Relaxed crystal structures

Ta7Fe3B8 (P6/mmm), relaxed in PBE:
{"group": "P6/mmm", "cell": {"a": 8.299, "c": 3.304}, "sites": [["Ta", "1a", 0, 0, 0], ["Ta", "6l", 0.2123, 0.4246, 0], ["Fe", "3g", 0.5, 0, 0.5], ["B", "2d", "1/3", "2/3", 0.5], ["B", "6k", 0.2199, 0, 0.5]]}

FeB4 (Pnnm), relaxed in PBE:
{"group": "Pnnm", "cell": {"a": 4.52, "b": 5.279, "c": 3.004}, "sites": [["Fe", "2a", 0, 0, 0], ["B", "4g", 0.1608, 0.6267, 0], ["B", "4g", 0.2491, 0.3128, 0]]}

TaBO4 (I41/a), relaxed in PBE:
{"group": "I4_1/a", "origin": 2, "cell": {"a": 4.42, "c": 10.224}, "sites": [["B", "4a", 0, 0.25, 0.125], ["Ta", "4b", 0, 0.25, 0.625], ["O", "16f", 0.1543, -0.004, 0.1973]]}
